Relaxed structures: Pmmn Ag3Sn(100) on P213 CoSi(111)

2 cells of Ag3Sn(100) on 2 of CoSi(111), with [010] along [10-1]; the film is strained by +3.8% and +2.8% in the plane and −3.0% along its normal. The learned potential PET-MAD placed the film on the substrate, for up to three pairs of terminations. DFT then relaxed up to 6 Å on each side of the interface, with the rest of the substrate held and the rest of the film rigid, and the same atoms of each slab alone.

The interface (30 Ag, 40 Co, 40 Si and 10 Sn atoms), relaxed in r2SCAN+rVV10:
120
Lattice="6.1884 0 0 0 10.7187 0 0 0 38.4" pbc="T T F"
Si 3.09 1.792 7.606
Si 6.184 7.152 7.606
Co 0.002 3.572 8.078
Co 3.096 8.932 8.078
Si 5.623 1.494 8.559
Si 2.087 4.126 8.556
Si 4.672 5.104 8.56
Si 2.529 6.853 8.559
Si 5.181 9.485 8.556
Si 1.578 10.464 8.56
Co 3.781 0.431 9.358
Co 1.577 1.873 9.36
Co 3.927 3.06 9.358
Co 0.687 5.79 9.358
Co 4.671 7.232 9.36
Co 0.833 8.42 9.358
Si 0 3.574 10.205
Si 3.095 8.933 10.205
Co 0.002 0 10.428
Co 3.096 5.359 10.428
Si 2.127 0.552 11.126
Si 4.649 1.566 11.124
Si 2.508 3.244 11.124
Si 5.221 5.911 11.126
Si 1.555 6.926 11.124
Si 5.602 8.603 11.124
Co 0.651 2.162 11.897
Co 4.641 3.713 11.896
Co 0.895 4.842 11.897
Co 3.745 7.521 11.897
Co 1.546 9.072 11.896
Co 3.99 10.201 11.897
Si 0 0 12.699
Si 3.094 5.36 12.699
Co 3.094 1.786 12.933
Co 0 7.146 12.933
Si 5.221 2.345 13.643
Si 1.547 3.349 13.643
Si 5.609 5.025 13.643
Si 2.127 7.704 13.643
Si 4.641 8.708 13.643
Si 2.514 10.384 13.643
Co 4.636 0.152 14.411
Co 0.904 1.269 14.412
Co 3.74 3.941 14.413
Co 1.544 5.507 14.412
Co 3.998 6.626 14.409
Co 0.645 9.301 14.41
Si 3.092 1.788 15.228
Si 0.001 7.143 15.222
Co 0 3.571 15.445
Co 3.092 8.932 15.444
Si 5.611 1.462 16.177
Si 2.117 4.129 16.18
Si 4.646 5.123 16.178
Si 2.516 6.816 16.177
Si 5.21 9.491 16.162
Si 1.551 10.492 16.172
Co 3.756 0.39 16.934
Co 1.553 1.904 16.94
Co 3.967 3.06 16.941
Co 0.665 5.749 16.934
Co 4.641 7.265 16.915
Co 0.883 8.423 16.924
Si 0.003 3.576 17.715
Si 3.067 8.938 17.719
Co 6.18 0.007 17.961
Co 3.098 5.351 17.98
Si 5.17 5.903 18.748
Si 5.588 8.648 18.664
Si 2.056 0.527 18.785
Si 4.676 1.524 18.753
Si 2.528 3.287 18.769
Si 1.6 6.881 18.759
Co 3.762 7.562 19.335
Co 3.957 10.193 19.342
Co 0.656 2.205 19.366
Co 4.67 3.684 19.367
Co 0.862 4.84 19.369
Co 1.506 9.025 19.393
Ag 1.773 0.758 21.382
Ag 4.819 1.09 21.358
Ag 2.92 3.716 21.401
Ag 4.803 6.117 21.373
Ag 1.757 6.478 21.352
Sn 5.971 9.017 21.352
Sn 0.023 3.605 21.462
Ag 3.128 8.976 21.546
Ag 0.102 1.803 23.702
Sn 3.119 1.838 23.712
Ag 4.62 4.521 23.713
Ag 1.5 4.645 23.693
Ag 0.001 7.215 23.689
Sn 3.14 7.155 23.73
Ag 1.546 9.9 23.748
Ag 4.68 10.023 23.713
Ag 1.566 0.967 26.024
Ag 4.659 0.97 26.024
Sn 0.017 3.679 26.023
Ag 3.116 3.706 26.024
Ag 1.566 6.326 26.024
Ag 4.659 6.329 26.024
Sn 0.017 9.038 26.023
Ag 3.116 9.066 26.024
Ag 0.02 1.91 28.328
Sn 3.113 1.858 28.349
Ag 1.507 4.555 28.337
Ag 4.717 4.556 28.338
Sn 3.113 7.218 28.349
Ag 0.02 7.27 28.328
Ag 1.507 9.914 28.337
Ag 4.717 9.915 28.338
Ag 1.518 0.976 30.59
Ag 4.709 0.973 30.591
Ag 3.111 3.745 30.586
Ag 1.518 6.335 30.59
Ag 4.709 6.332 30.591
Ag 3.111 9.104 30.586
Sn 0.018 3.713 30.856
Sn 0.018 9.072 30.856

The strained slab of Pmmn Ag3Sn(100) alone (30 Ag and 10 Sn atoms), relaxed in r2SCAN+rVV10:
40
Lattice="6.1884 0 0 0 10.7187 0 0 0 23.04" pbc="T T F"
Sn 0.016 3.662 6.76
Sn 0.019 9.021 6.76
Ag 1.505 0.932 6.928
Ag 4.721 0.935 6.927
Ag 3.107 3.767 6.946
Ag 1.501 6.293 6.927
Ag 4.717 6.293 6.928
Ag 3.115 9.126 6.946
Sn 3.112 1.828 9.156
Ag 0.019 1.879 9.22
Ag 1.514 4.538 9.217
Ag 4.705 4.537 9.216
Ag 0.015 7.239 9.22
Sn 3.109 7.187 9.157
Ag 1.517 9.895 9.217
Ag 4.709 9.899 9.216
Ag 1.564 0.947 11.52
Ag 4.657 0.95 11.52
Sn 0.015 3.658 11.519
Ag 3.114 3.686 11.52
Ag 1.564 6.306 11.52
Ag 4.657 6.309 11.52
Sn 0.015 9.018 11.519
Ag 3.114 9.046 11.52
Sn 3.111 1.838 13.845
Ag 0.018 1.89 13.824
Ag 1.505 4.535 13.833
Ag 4.715 4.535 13.834
Ag 0.018 7.249 13.824
Sn 3.111 7.197 13.845
Ag 1.505 9.894 13.833
Ag 4.715 9.895 13.834
Ag 1.517 0.956 16.086
Ag 4.707 0.953 16.087
Ag 3.109 3.725 16.082
Ag 1.517 6.315 16.086
Ag 4.707 6.312 16.087
Ag 3.109 9.084 16.082
Sn 0.016 3.692 16.352
Sn 0.016 9.052 16.352
